Relaxed crystal structures

La6Au2N (P21/c), relaxed in r2SCAN:
{"group": "P2_1/c", "cell": {"a": 6.861, "b": 7.472, "c": 12.498, "beta": 123.3}, "sites": [["La", "4e", 0.1129, 0.0251, 0.2366], ["La", "4e", 0.2301, 0.706, 0.0563], ["La", "4e", 0.3635, 0.1781, 0.0554], ["Au", "4e", 0.3025, 0.0956, 0.7445], ["N", "2a", 0, 0, 0]]}
